Relaxed point defects in DyTaO4 (C2/c)

Each is one defect in a periodic cell, named by the atoms that it adds and removes. Nearby atoms may have rearranged, and its site needn't be the most stable one. Unless it was free, the lattice is the bulk crystal's, which may come from another functional.

O in place of one Dy atom (Dy9O41Ta10, charge -2, atomic moments summing to 0.9 μB), loosely relaxed in r2SCAN:
60
Lattice="7.1812 5.4729 3.8276 7.1812 -5.4729 3.8276 3.1009 5.4729 -7.6693" pbc="T T T"
O 4.138 5.108 -6.567
O 5.567 3.19 -5.153
Dy 7.647 4.128 -4.88
O 5.984 5.89 -4.941
Ta 4.168 4.396 -4.772
O 2.797 3.144 -4.469
O 7.322 2.153 -3.702
O 10.853 7.789 -3.22
O 11.229 5.151 -3.097
O 4.511 5.067 -2.995
Ta 5.895 0.859 -2.867
Ta 9.485 6.569 -2.884
O 11.601 2.436 -2.672
O 7.717 5.02 -2.705
O 4.692 2.242 -2.529
O 8.083 7.735 -2.485
O 7.579 2.129 -2.374
Dy 11.326 3.946 -1.06
O 9.676 5.795 -1.1
Dy 7.879 -1.408 -0.966
O 6.081 0.249 -1.021
Dy 4.357 4.039 -0.971
Ta 14.772 4.369 -1.032
O 2.56 0.354 -0.874
O 9.275 3.171 -0.861
Ta 7.889 4.36 -0.868
O 12.886 5.756 -0.915
O 6.04 5.84 -0.765
O 9.591 0.242 -0.702
O 13.411 3.125 -0.662
O 6.432 3.227 -0.508
O 4.071 2.27 0.555
O 11.155 2.292 0.684
O 4.481 -0.373 0.82
O 14.739 5.029 0.795
Ta 2.579 1.149 0.936
Ta 9.64 1.226 0.926
O 8.045 5.204 0.872
Dy 9.702 6.928 0.937
Dy 13.188 1.416 0.971
Dy 6.126 1.451 0.97
O 7.785 -0.313 1.087
O 11.445 5.092 1.08
O 8.188 2.305 1.402
O 9.468 -2.273 2.429
O 9.877 0.375 2.646
O 12.93 3.142 2.564
O 5.884 3.153 2.564
Ta 8.01 -1.155 2.807
Dy 7.956 4.109 2.918
Ta 11.518 4.309 2.908
O 6.58 -2.264 2.958
O 6.124 0.393 3.007
O 10.064 3.177 3.186
O 14.811 2.319 4.412
Dy 9.838 1.439 4.747
Ta 13.363 1.185 4.812
O 11.422 -0.354 4.863
O 11.901 2.325 5.043
O 13.396 0.258 6.475

O in place of one Dy atom (Dy9O41Ta10, charge -4, atomic moments summing to 0.9 μB), loosely relaxed in r2SCAN:
60
Lattice="7.1812 5.4729 3.8276 7.1812 -5.4729 3.8276 3.1009 5.4729 -7.6693" pbc="T T T"
O 4.127 5.019 -6.566
O 5.575 3.12 -5.156
O 5.986 5.85 -4.939
Ta 4.214 4.347 -4.754
Dy 7.705 3.895 -4.705
O 2.829 3.126 -4.464
O 7.321 2.299 -3.186
O 10.812 7.648 -3.245
O 11.371 5.086 -3.143
O 4.574 5.013 -2.992
Ta 6.053 1.041 -2.894
Ta 9.468 6.389 -2.879
O 9.095 4.208 -2.734
O 11.567 2.356 -2.61
O 7.346 5.123 -2.638
O 4.613 2.21 -2.482
O 8.125 7.66 -2.516
O 6.148 0.317 -1.074
Dy 7.934 -1.431 -1.029
Dy 11.275 3.926 -1.037
Dy 4.359 4.024 -0.986
Ta 14.731 4.343 -1.036
O 9.741 5.782 -1.037
O 2.49 0.322 -0.862
Ta 7.923 4.24 -0.919
O 12.91 5.808 -0.863
O 9.622 0.217 -0.704
O 9.242 2.95 -0.59
O 13.354 3.123 -0.634
O 6.442 3.17 -0.559
O 4.03 2.213 0.538
O 11.175 2.269 0.726
O 4.481 -0.434 0.817
O 14.791 5.005 0.774
O 8.05 5.095 0.813
Ta 9.574 1.3 0.85
Dy 9.756 6.856 0.943
O 7.788 -0.34 1.013
Ta 2.554 1.081 0.953
Dy 6.065 1.373 0.962
Dy 13.17 1.436 1
O 11.361 5.043 1.092
O 8.065 2.219 1.523
O 9.465 -2.275 2.411
O 5.811 3.102 2.537
O 6.687 -2.428 2.64
O 9.862 0.383 2.554
O 12.964 3.16 2.594
Ta 8.021 -1.156 2.735
Dy 7.907 4.034 2.905
Ta 11.509 4.306 2.875
O 6.124 0.271 2.963
O 13.101 0.38 3.158
O 10.058 3.157 3.164
O 14.916 2.242 4.256
Dy 9.824 1.387 4.708
Ta 13.43 1.247 4.828
O 11.257 -0.47 4.869
O 11.869 2.245 5.067
O 13.404 0.19 6.408

O in place of one Ta atom (Dy10O41Ta9, charge +3), loosely relaxed in r2SCAN:
60
Lattice="7.1812 5.4729 3.8276 7.1812 -5.4729 3.8276 3.1009 5.4729 -7.6693" pbc="T T T"
O 3.872 5.149 -6.571
O 5.478 3.162 -5.2
O 5.85 5.845 -5.023
Dy 7.591 4.017 -4.938
Ta 4.123 4.391 -4.799
O 2.715 3.171 -4.494
O 10.531 7.808 -3.066
O 7.364 2.44 -2.981
O 7.546 5.104 -2.99
Dy 9.46 1.386 -2.889
O 9.464 7.079 -2.89
Ta 5.986 1.139 -2.809
Dy 2.54 1.56 -2.801
O 11.558 2.439 -2.791
O 11.377 5.104 -2.789
O 8.395 7.805 -2.712
O 4.604 2.354 -2.543
O 9.331 3.08 -1.379
Ta 7.79 4.131 -1.391
O 6.208 0.329 -1.074
Dy 4.321 4.101 -0.968
Ta 14.801 4.393 -0.975
Dy 7.806 -1.384 -0.873
O 2.432 0.329 -0.86
O 6.036 5.798 -0.885
Dy 11.332 4.02 -0.839
O 13.073 5.844 -0.753
O 9.377 0.315 -0.645
O 6.364 3.195 -0.588
O 13.445 3.161 -0.576
O 9.109 5.554 -0.634
O 8.249 5.044 0.486
O 4.036 2.355 0.612
O 4.446 -0.307 0.747
O 11.093 2.342 0.708
O 11.492 -0.298 0.798
O 15.05 5.147 0.798
Ta 2.655 1.139 0.873
Dy 13.174 1.354 0.898
Dy 6.099 1.56 0.868
Ta 9.684 1.174 1.059
O 11.376 5.165 1.148
O 8.22 2.289 1.327
O 7.574 -0.427 1.411
O 9.46 -2.278 2.484
O 6.709 0.08 2.528
O 12.973 3.148 2.503
O 5.925 3.171 2.561
O 9.789 0.326 2.781
Dy 8.016 4.092 2.767
Ta 11.502 4.27 2.862
O 10.03 3.147 3.216
O 6.491 -2.394 3.272
Ta 8.03 -1.345 3.283
O 14.781 2.29 4.398
Ta 13.318 1.174 4.665
Dy 9.831 1.356 4.825
O 11.513 -0.299 4.923
O 11.91 2.34 5.014
O 13.626 0.314 6.368

O in place of one Ta atom (Dy10O41Ta9, charge -1, atomic moments summing to 1.7 μB), loosely relaxed in r2SCAN:
60
Lattice="7.1812 5.4729 3.8276 7.1812 -5.4729 3.8276 3.1009 5.4729 -7.6693" pbc="T T T"
O 3.968 5.091 -6.621
O 5.493 3.147 -5.184
O 5.933 5.785 -4.97
Dy 7.683 4.048 -4.813
Ta 4.135 4.381 -4.807
O 2.745 3.198 -4.411
O 7.368 2.268 -3.249
O 10.579 7.849 -3.127
O 11.421 5.064 -2.957
Dy 9.478 1.412 -2.903
O 9.47 7.104 -2.882
Ta 5.974 1.104 -2.844
O 7.419 5.032 -2.784
O 8.354 7.845 -2.67
O 4.581 2.302 -2.513
O 11.565 2.257 -2.487
O 9.197 3.125 -1.377
O 6.201 0.333 -1.083
Ta 7.801 4.337 -1.078
Ta 14.811 4.351 -0.97
Dy 7.878 -1.375 -0.91
O 2.44 0.349 -0.86
O 9.584 0.358 -0.868
Dy 4.271 4.041 -0.945
Dy 11.292 4.007 -0.948
O 9.475 5.664 -0.838
O 12.98 5.785 -0.786
O 5.934 5.854 -0.829
O 13.44 3.142 -0.58
O 6.391 3.189 -0.607
O 4.067 2.282 0.613
O 11.075 2.303 0.636
O 4.437 -0.366 0.741
O 11.485 -0.333 0.813
O 14.999 5.11 0.81
O 7.955 5.162 0.761
Ta 2.668 1.091 0.919
Dy 13.172 1.371 0.909
O 8.043 -0.312 1.03
Ta 9.651 1.092 0.97
Dy 6.18 1.407 0.969
Dy 9.646 7.03 1.03
O 11.36 5.12 1.141
O 8.276 2.325 1.286
O 9.363 -2.229 2.523
O 5.925 3.187 2.459
O 12.981 3.155 2.481
O 6.262 0.108 2.753
O 9.867 0.412 2.762
Dy 7.987 4.076 2.776
Ta 11.506 4.256 2.852
Ta 7.878 -1.005 2.954
O 6.642 -2.391 3.243
O 10.033 3.16 3.234
O 14.727 2.338 4.407
Ta 13.338 1.141 4.744
Dy 9.808 1.379 4.835
O 11.492 -0.332 4.938
O 11.923 2.31 5.082
O 13.504 0.326 6.516

O in place of one Ta atom (Dy10O41Ta9, charge -3), loosely relaxed in r2SCAN:
60
Lattice="7.1812 5.4729 3.8276 7.1812 -5.4729 3.8276 3.1009 5.4729 -7.6693" pbc="T T T"
O 4.004 5.158 -6.627
O 5.543 3.177 -5.151
O 5.962 5.827 -4.981
Ta 4.109 4.323 -4.852
Dy 7.698 4.054 -4.797
O 2.729 3.177 -4.359
O 7.36 2.276 -3.26
O 10.681 8.046 -3.065
O 11.486 5.057 -3.017
Dy 9.462 1.412 -2.892
Ta 5.981 1.099 -2.849
O 7.436 5.047 -2.756
O 9.481 7.22 -2.801
O 8.251 8.016 -2.684
O 4.561 2.267 -2.513
O 11.565 2.281 -2.517
O 9.175 3.063 -1.372
O 6.18 0.333 -1.059
Dy 4.318 4.023 -0.973
Dy 11.228 4.05 -0.979
Ta 7.912 4.416 -1.033
Dy 7.862 -1.427 -0.937
O 2.461 0.338 -0.881
O 9.58 0.325 -0.892
Ta 14.814 4.331 -0.941
O 9.543 5.516 -0.784
O 12.961 5.827 -0.801
O 6.442 3.217 -0.609
O 13.39 3.175 -0.619
O 4.078 2.27 0.577
O 11.095 2.282 0.602
O 4.42 -0.37 0.756
O 11.503 -0.37 0.755
O 14.92 5.147 0.841
Ta 2.658 1.1 0.909
Ta 9.683 1.07 0.947
Dy 13.239 1.411 0.894
O 7.721 5.134 0.867
Dy 9.621 6.906 0.935
O 8.091 -0.335 1.022
Dy 6.199 1.432 0.955
O 11.406 5.1 1.135
O 8.306 2.302 1.299
O 5.91 3.17 2.436
O 9.375 -2.249 2.499
O 12.955 3.158 2.496
O 6.277 0.062 2.69
O 9.942 0.417 2.734
Dy 7.956 4.048 2.823
Ta 7.912 -1.042 2.926
Ta 11.501 4.278 2.86
O 13.052 0.417 2.98
O 10.043 3.161 3.226
O 6.65 -2.398 3.267
O 14.696 2.299 4.418
Ta 13.317 1.071 4.764
Dy 9.766 1.417 4.825
O 11.496 -0.371 4.953
O 11.908 2.283 5.12
O 13.417 0.325 6.605

O in place of one Ta atom (Dy10O41Ta9, charge -5), loosely relaxed in r2SCAN:
60
Lattice="7.1812 5.4729 3.8276 7.1812 -5.4729 3.8276 3.1009 5.4729 -7.6693" pbc="T T T"
O 4.074 5.388 -6.588
O 5.511 3.204 -5.206
O 5.977 5.881 -4.955
Ta 4.032 4.296 -4.94
Dy 7.664 4.068 -4.782
O 2.667 3.143 -4.273
O 7.316 2.304 -3.28
O 10.864 7.49 -3.302
O 11.532 4.993 -3.05
Ta 5.95 1.108 -2.868
Dy 9.438 1.42 -2.885
O 7.777 8.201 -2.936
O 10.4 8.797 -2.853
O 7.371 5.066 -2.77
O 11.504 2.379 -2.576
O 4.539 2.261 -2.472
O 9.139 3.124 -1.412
O 6.1 0.3 -1.063
Dy 7.811 -1.547 -0.999
Dy 11.179 4.105 -1.016
Ta 7.865 4.465 -1.037
O 9.503 0.269 -0.923
O 13.259 3.192 -0.884
Dy 4.328 4.002 -0.919
O 9.469 5.616 -0.87
O 2.543 0.349 -0.817
O 12.807 5.891 -0.777
O 6.469 3.18 -0.613
Ta 14.919 4.019 -0.648
O 4.131 2.243 0.538
O 11.058 2.238 0.51
O 11.427 -0.432 0.727
O 4.464 -0.378 0.833
Ta 9.712 0.973 0.924
Dy 13.183 1.458 0.901
O 7.767 5.075 0.911
O 14.873 5.244 0.895
O 8.058 -0.393 1.024
Ta 2.627 1.2 0.978
Dy 6.236 1.371 0.956
Dy 9.58 6.89 0.963
O 11.32 5.083 1.117
O 8.361 2.23 1.274
O 6.009 3.043 2.404
O 9.362 -2.288 2.514
O 12.856 3.143 2.545
O 9.997 0.386 2.732
O 6.276 0.049 2.751
Ta 7.889 -1.091 2.928
Dy 8.047 3.924 2.88
Ta 11.49 4.366 2.898
O 13.078 0.353 3.011
O 6.606 -2.431 3.241
O 10.129 3.146 3.261
O 14.63 2.197 4.427
Dy 9.854 1.339 4.831
Ta 13.264 0.907 4.877
O 11.601 -0.459 5.051
O 11.94 2.212 5.222
O 13.461 0.186 6.704

O in place of one Ta atom (Dy10O41Ta9, charge +2, atomic moments summing to 0.9 μB), loosely relaxed in r2SCAN:
60
Lattice="7.1812 5.4729 3.8276 7.1812 -5.4729 3.8276 3.1009 5.4729 -7.6693" pbc="T T T"
O 3.879 5.163 -6.548
O 5.501 3.173 -5.174
O 5.886 5.857 -5.025
Dy 7.595 4.019 -4.936
Ta 4.123 4.376 -4.779
O 2.734 3.183 -4.411
O 10.576 7.865 -3.101
O 7.373 2.437 -2.984
O 7.549 5.101 -2.989
Dy 9.461 1.385 -2.888
O 9.463 7.111 -2.885
Ta 5.998 1.139 -2.809
Dy 2.533 1.558 -2.787
O 11.548 2.436 -2.789
O 11.374 5.1 -2.788
O 8.349 7.864 -2.673
O 4.605 2.336 -2.521
O 9.331 3.085 -1.385
Ta 7.79 4.134 -1.389
O 6.218 0.31 -1.082
Dy 4.32 4.103 -0.968
Ta 14.8 4.377 -0.997
Dy 7.838 -1.435 -0.922
O 2.422 0.31 -0.851
O 6.037 5.801 -0.885
Dy 11.328 4.02 -0.841
O 13.037 5.858 -0.751
O 9.374 0.31 -0.654
O 6.366 3.195 -0.601
O 13.422 3.173 -0.602
O 9.096 5.56 -0.627
O 8.236 5.027 0.495
O 4.034 2.336 0.589
O 4.452 -0.311 0.743
O 11.102 2.337 0.695
O 11.509 -0.294 0.801
O 15.043 5.163 0.773
Ta 2.642 1.139 0.875
Dy 13.219 1.375 0.889
Dy 6.106 1.558 0.854
Ta 9.698 1.167 1.05
O 11.37 5.162 1.151
O 8.233 2.282 1.307
O 7.589 -0.445 1.401
O 9.457 -2.279 2.497
O 6.725 0.087 2.52
O 12.97 3.139 2.504
O 5.907 3.184 2.478
O 9.788 0.329 2.779
Dy 7.985 4.038 2.816
Ta 11.502 4.262 2.861
O 10.034 3.139 3.217
O 6.491 -2.389 3.278
Ta 8.031 -1.34 3.282
O 14.768 2.283 4.416
Ta 13.303 1.167 4.672
Dy 9.784 1.376 4.833
O 11.495 -0.295 4.92
O 11.899 2.336 5.027
O 13.63 0.31 6.375

O in place of one Ta atom (Dy10O41Ta9, charge -2, atomic moments summing to 0.9 μB), loosely relaxed in r2SCAN:
60
Lattice="7.1812 5.4729 3.8276 7.1812 -5.4729 3.8276 3.1009 5.4729 -7.6693" pbc="T T T"
O 3.965 5.098 -6.622
O 5.491 3.153 -5.199
O 5.937 5.799 -4.983
Dy 7.69 4.048 -4.801
Ta 4.131 4.373 -4.814
O 2.744 3.183 -4.419
O 7.359 2.259 -3.271
O 10.578 7.849 -3.117
O 11.488 5.049 -3.002
Dy 9.461 1.417 -2.887
O 9.462 7.087 -2.888
Ta 5.981 1.098 -2.835
O 7.434 5.049 -2.774
O 8.343 7.847 -2.655
O 4.571 2.282 -2.528
O 11.562 2.259 -2.504
O 9.176 3.081 -1.36
O 6.201 0.347 -1.056
Dy 4.32 4.027 -0.967
Dy 11.233 4.048 -0.975
Ta 7.906 4.434 -1.046
Ta 14.793 4.372 -0.962
Dy 7.874 -1.383 -0.897
O 2.439 0.348 -0.878
O 9.593 0.344 -0.866
O 9.539 5.56 -0.826
O 12.986 5.799 -0.793
O 6.443 3.239 -0.595
O 13.433 3.152 -0.577
O 4.068 2.282 0.596
O 11.078 2.312 0.626
O 4.425 -0.359 0.746
O 11.506 -0.339 0.792
O 14.957 5.097 0.847
Ta 2.659 1.098 0.901
Dy 13.17 1.381 0.902
O 7.756 5.17 0.865
Dy 9.632 6.92 0.935
O 8.067 -0.302 1.029
Ta 9.661 1.105 0.965
Dy 6.189 1.448 0.959
O 11.396 5.113 1.147
O 8.282 2.329 1.316
O 9.38 -2.232 2.489
O 5.898 3.184 2.485
O 12.982 3.168 2.485
O 6.281 0.086 2.719
O 9.925 0.428 2.737
Dy 7.95 4.09 2.791
Ta 7.915 -1.04 2.939
Ta 11.503 4.257 2.86
O 13.081 0.428 2.985
O 10.024 3.168 3.236
O 6.647 -2.392 3.255
O 14.72 2.33 4.408
Ta 13.342 1.105 4.757
Dy 9.833 1.381 4.82
O 11.499 -0.338 4.929
O 11.924 2.311 5.097
O 13.411 0.343 6.588

O in place of one Ta atom (Dy10O41Ta9, charge -4, atomic moments summing to 0.9 μB), loosely relaxed in r2SCAN:
60
Lattice="7.1812 5.4729 3.8276 7.1812 -5.4729 3.8276 3.1009 5.4729 -7.6693" pbc="T T T"
O 4.064 5.195 -6.588
O 5.47 3.139 -5.189
O 5.942 5.827 -4.942
Dy 7.667 4.066 -4.78
Ta 4.066 4.306 -4.825
O 2.655 3.173 -4.289
O 10.946 7.509 -3.458
O 7.321 2.315 -3.27
O 11.532 4.983 -3.018
Ta 5.956 1.127 -2.852
Dy 9.438 1.419 -2.891
O 7.823 8.229 -2.911
O 10.329 8.57 -2.897
O 7.385 5.083 -2.784
O 4.529 2.273 -2.487
O 11.511 2.273 -2.55
O 9.15 3.119 -1.407
O 6.093 0.303 -1.063
Ta 7.874 4.463 -1.068
Dy 7.787 -1.501 -0.979
Dy 11.182 4.077 -1.005
O 9.562 0.292 -0.903
Dy 4.32 3.999 -0.898
O 9.472 5.624 -0.897
O 2.48 0.335 -0.846
O 13.26 3.176 -0.835
Ta 14.887 4.055 -0.662
O 12.844 5.852 -0.75
O 6.454 3.199 -0.62
O 4.094 2.226 0.56
O 11.068 2.255 0.554
O 4.418 -0.38 0.819
O 11.457 -0.411 0.777
Ta 9.698 1.014 0.946
Dy 13.211 1.472 0.904
O 7.781 5.107 0.871
O 14.894 5.262 0.894
Dy 9.584 6.905 0.949
O 8.051 -0.347 1.024
Ta 2.633 1.114 0.956
Dy 6.227 1.39 0.953
O 11.297 5.087 1.12
O 8.346 2.277 1.249
O 5.989 3.079 2.392
O 9.358 -2.269 2.506
O 12.861 3.148 2.551
O 9.962 0.393 2.749
O 6.276 0.071 2.754
Dy 8.023 4.006 2.782
Ta 7.901 -1.067 2.934
Ta 11.468 4.336 2.882
O 13.066 0.375 3.016
O 6.62 -2.405 3.258
O 10.087 3.147 3.253
O 14.642 2.232 4.427
Ta 13.294 0.949 4.856
Dy 9.943 1.287 4.873
O 11.589 -0.436 5.07
O 11.953 2.236 5.213
O 13.504 0.216 6.685

O in place of one Ta atom (Dy10O41Ta9, charge -6, atomic moments summing to 0.9 μB), loosely relaxed in r2SCAN:
60
Lattice="7.1812 5.4729 3.8276 7.1812 -5.4729 3.8276 3.1009 5.4729 -7.6693" pbc="T T T"
O 4.318 5.3 -6.567
Ta 3.888 4.023 -5.143
O 5.621 3.313 -5.006
O 6.328 6.075 -4.955
Dy 7.696 4.102 -4.761
O 2.546 2.984 -4.31
O 7.372 2.274 -3.266
O 4.203 4.982 -3.259
O 11.539 5.051 -3.066
Ta 5.919 1.156 -2.923
Dy 9.466 1.369 -2.886
O 7.691 7.979 -2.92
O 9.52 9.503 -2.868
O 11.109 8.085 -2.835
O 7.375 5 -2.74
O 11.542 2.323 -2.54
O 4.485 2.258 -2.446
O 9.172 3.078 -1.402
O 6.053 0.301 -1.112
O 9.474 0.217 -0.977
Dy 4.332 3.978 -0.953
Dy 11.21 4.113 -1.037
Ta 7.89 4.407 -1.026
O 13.283 3.318 -0.854
O 9.466 5.583 -0.888
O 2.61 0.348 -0.826
O 5.877 5.771 -0.825
O 12.607 6.056 -0.818
O 6.486 3.13 -0.628
Ta 15.025 3.851 -0.505
O 11.043 2.2 0.472
O 4.189 2.27 0.504
O 4.526 -0.407 0.81
O 14.688 5.241 0.815
Ta 9.728 0.902 0.861
Dy 6.276 1.347 0.909
Dy 13.081 1.329 0.92
O 7.783 5.029 0.917
O 8.049 -0.446 0.978
Ta 2.727 1.202 1.004
Dy 9.536 6.822 0.974
O 11.299 5.049 1.081
O 8.397 2.168 1.297
O 6.114 2.989 2.383
O 9.355 -2.31 2.514
O 12.832 3.109 2.513
O 10.021 0.347 2.698
O 6.347 0.105 2.767
Dy 14.967 3.878 2.766
Ta 7.914 -1.077 2.915
Ta 11.493 4.364 2.867
Dy 8.032 3.983 2.989
O 10.127 3.138 3.237
O 6.637 -2.397 3.289
O 14.591 2.157 4.417
Dy 9.884 1.377 4.829
Ta 13.235 0.866 4.881
O 11.627 -0.443 5.083
O 11.947 2.21 5.231
O 13.56 0.237 6.702

Dy in place of one O atom (Dy11O39Ta10, charge +1), loosely relaxed in r2SCAN:
60
Lattice="7.1812 5.4729 3.8276 7.1812 -5.4729 3.8276 3.1009 5.4729 -7.6693" pbc="T T T"
O 3.979 5.1 -6.596
O 5.509 3.214 -5.146
O 5.918 5.779 -4.892
Dy 7.587 4.033 -4.759
Ta 4.078 4.39 -4.783
O 2.707 3.169 -4.478
O 7.32 2.293 -3.254
O 10.871 7.706 -3.251
Ta 5.961 1.054 -2.989
Dy 9.428 1.437 -2.857
Ta 9.459 6.548 -2.924
O 7.656 5.147 -2.775
O 4.593 2.312 -2.635
O 8.061 7.794 -2.6
O 11.578 2.24 -2.509
O 9.119 3.134 -1.305
Dy 4.491 4.016 -1.181
O 6.057 0.373 -1.131
O 9.635 5.8 -1.123
Dy 7.815 -1.431 -0.993
Ta 7.796 4.419 -0.976
Ta 14.889 4.351 -0.954
O 12.944 5.793 -0.99
O 2.494 0.325 -0.856
O 6.089 5.86 -0.866
O 9.571 0.34 -0.831
Dy 11.044 3.955 -0.654
O 6.442 3.182 -0.599
O 13.285 3.257 -0.635
O 3.973 2.292 0.624
O 10.995 2.269 0.74
O 4.456 -0.318 0.838
O 11.446 -0.3 0.818
O 7.996 5.17 0.811
O 14.889 5.178 0.831
Dy 6.169 1.461 0.911
Dy 13.145 1.502 0.917
O 7.874 -0.248 0.973
Ta 2.655 0.955 0.96
Ta 9.59 1.026 1.047
Dy 9.644 6.991 0.977
O 11.32 5.199 1.107
O 8.269 2.31 1.333
O 5.935 3.109 2.507
O 12.909 3.199 2.518
O 9.446 -2.211 2.551
Ta 7.805 -1.131 2.768
Dy 8.01 4.033 2.827
O 6.211 0.307 2.941
O 9.758 0.318 2.876
Ta 11.543 4.41 2.867
O 10.112 3.242 3.21
O 6.533 -2.373 3.272
O 14.742 2.359 4.482
Dy 9.748 -1.401 4.789
Ta 13.366 1.11 4.79
Dy 9.907 1.693 4.768
O 11.719 -0.325 4.853
O 11.995 2.344 5.118
O 13.525 0.321 6.583

Dy in place of one O atom (Dy11O39Ta10, charge +3), loosely relaxed in r2SCAN:
60
Lattice="7.1812 5.4729 3.8276 7.1812 -5.4729 3.8276 3.1009 5.4729 -7.6693" pbc="T T T"
O 4.002 5.123 -6.603
O 5.486 3.202 -5.141
O 5.933 5.789 -4.886
Ta 4.06 4.385 -4.793
Dy 7.515 4.023 -4.722
O 2.678 3.167 -4.487
O 7.289 2.275 -3.235
O 10.893 7.675 -3.244
Ta 5.905 1.07 -3.003
Ta 9.43 6.591 -2.942
Dy 9.42 1.437 -2.833
O 7.621 5.179 -2.749
O 8.048 7.838 -2.66
O 4.563 2.33 -2.627
O 11.59 2.259 -2.47
O 9.153 3.16 -1.292
O 6.053 0.383 -1.166
Dy 4.528 4.042 -1.212
O 9.673 5.803 -1.193
Dy 7.819 -1.395 -1.02
Ta 7.824 4.427 -0.97
O 12.781 5.784 -0.981
Ta 14.967 4.294 -0.898
O 2.498 0.332 -0.848
O 9.6 0.349 -0.822
O 6.041 5.881 -0.799
O 13.367 3.277 -0.738
O 6.452 3.211 -0.593
Dy 11.089 3.953 -0.62
O 3.949 2.325 0.573
O 11.031 2.291 0.736
O 7.558 -3.012 0.841
O 11.486 -0.304 0.798
O 8.032 5.222 0.793
O 14.927 5.169 0.813
O 4.465 -0.284 0.853
O 7.859 -0.201 0.903
Dy 6.19 1.474 0.882
Dy 13.142 1.487 0.945
Ta 2.669 0.935 0.968
Dy 9.651 6.988 0.972
Ta 9.624 1.044 1.059
O 11.28 5.182 1.127
O 8.297 2.321 1.329
Ta 7.653 -1.284 2.533
O 12.938 3.205 2.533
O 9.411 -2.185 2.575
O 5.988 3.049 2.573
Dy 8.07 4.034 2.82
O 9.895 0.341 2.852
Ta 11.557 4.408 2.887
O 6.301 0.216 2.969
O 10.136 3.243 3.23
O 6.421 -2.432 3.267
Dy 9.664 -1.465 4.678
Ta 13.377 1.136 4.827
Dy 9.923 1.672 4.775
O 11.612 -0.408 4.973
O 11.985 2.329 5.123
O 13.511 0.27 6.575

Dy in place of one O atom (Dy11O39Ta10, charge +5), loosely relaxed in r2SCAN:
60
Lattice="7.1812 5.4729 3.8276 7.1812 -5.4729 3.8276 3.1009 5.4729 -7.6693" pbc="T T T"
O 3.995 5.131 -6.563
O 5.511 3.224 -5.104
Ta 4.064 4.377 -4.752
O 5.893 5.779 -4.838
Dy 7.584 4.068 -4.689
O 2.649 3.181 -4.489
O 7.338 2.301 -3.258
O 10.92 7.724 -3.236
Ta 5.942 1.094 -3.029
Ta 9.408 6.689 -3.017
Dy 9.446 1.456 -2.837
O 4.585 2.346 -2.665
O 7.591 5.226 -2.741
O 7.998 7.903 -2.717
O 11.6 2.276 -2.447
O 9.788 5.765 -1.378
O 9.194 3.163 -1.293
O 6.038 0.397 -1.197
Dy 4.592 3.961 -1.194
Dy 7.791 -1.373 -1.138
Ta 7.865 4.422 -1.01
O 12.771 5.789 -0.979
Ta 14.973 4.271 -0.889
O 2.508 0.316 -0.818
O 9.57 0.392 -0.801
O 13.358 3.288 -0.762
O 5.979 5.869 -0.782
O 6.503 3.2 -0.602
Dy 11.115 3.91 -0.547
O 3.918 2.371 0.613
O 8.07 5.295 0.716
O 7.742 -0.226 0.788
O 10.999 2.251 0.822
O 14.941 5.213 0.771
O 7.536 -2.919 0.892
O 4.463 -0.255 0.884
O 11.371 -0.312 0.883
Dy 6.169 1.474 0.89
Dy 9.709 6.946 0.919
Ta 2.65 0.906 1.005
Ta 9.581 1.023 1.044
Dy 13.113 1.467 0.989
O 11.263 5.195 1.14
O 8.284 2.31 1.304
Ta 7.807 -1.421 2.257
O 9.455 -2.328 2.565
O 6.004 3.025 2.598
O 12.922 3.209 2.552
Dy 8.098 4.023 2.827
O 9.367 0.113 2.923
Ta 11.553 4.436 2.907
O 6.406 0.206 2.993
O 10.164 3.208 3.236
O 6.638 -2.271 3.408
Dy 9.644 -1.474 4.688
Ta 13.36 1.105 4.826
Dy 9.922 1.718 4.842
O 11.584 -0.414 4.971
O 12.033 2.333 5.212
O 13.544 0.256 6.545

Dy in place of one O atom (Dy11O39Ta10, charge -1), loosely relaxed in r2SCAN:
60
Lattice="7.1812 5.4729 3.8276 7.1812 -5.4729 3.8276 3.1009 5.4729 -7.6693" pbc="T T T"
O 3.902 5.106 -6.608
O 5.509 3.217 -5.181
O 5.907 5.815 -4.905
Dy 7.572 4.067 -4.79
Ta 4.092 4.405 -4.823
O 2.727 3.174 -4.485
O 7.279 2.275 -3.304
O 10.911 7.694 -3.248
Ta 5.945 1.015 -3.002
Dy 9.403 1.443 -2.851
Ta 9.491 6.548 -2.929
O 7.661 5.168 -2.794
O 4.597 2.297 -2.633
O 8.072 7.79 -2.58
O 11.417 2.243 -2.392
O 9.058 3.133 -1.336
O 6.082 0.375 -1.138
Dy 4.498 3.981 -1.148
O 9.628 5.793 -1.119
Dy 7.814 -1.438 -0.987
Ta 14.9 4.347 -0.988
Ta 7.796 4.47 -0.973
O 12.896 5.738 -0.988
O 6.067 5.854 -0.869
O 2.505 0.35 -0.845
O 9.535 0.333 -0.829
Dy 11.017 3.914 -0.705
O 6.478 3.203 -0.555
O 13.333 3.19 -0.634
O 4.137 2.311 0.534
O 10.992 2.244 0.729
O 4.517 -0.3 0.836
O 11.444 -0.323 0.804
O 7.987 5.203 0.844
O 14.853 5.156 0.815
Dy 6.189 1.468 0.903
Dy 13.152 1.504 0.904
O 7.898 -0.276 1.005
Ta 9.601 0.984 1.05
Ta 2.649 1.094 0.958
Dy 9.637 6.998 0.998
O 11.311 5.183 1.107
O 8.307 2.295 1.363
O 5.981 3.13 2.503
O 12.893 3.219 2.503
O 9.399 -2.29 2.555
Ta 7.797 -1.095 2.852
O 6.189 0.34 2.93
O 9.781 0.262 2.874
Dy 8.044 4.046 2.852
Ta 11.529 4.434 2.893
O 10.126 3.232 3.231
O 6.509 -2.341 3.295
O 14.734 2.352 4.418
Dy 9.774 -1.496 4.796
Ta 13.36 1.108 4.796
Dy 9.962 1.618 4.769
O 11.686 -0.209 4.867
O 12.021 2.396 5.129
O 13.512 0.334 6.591
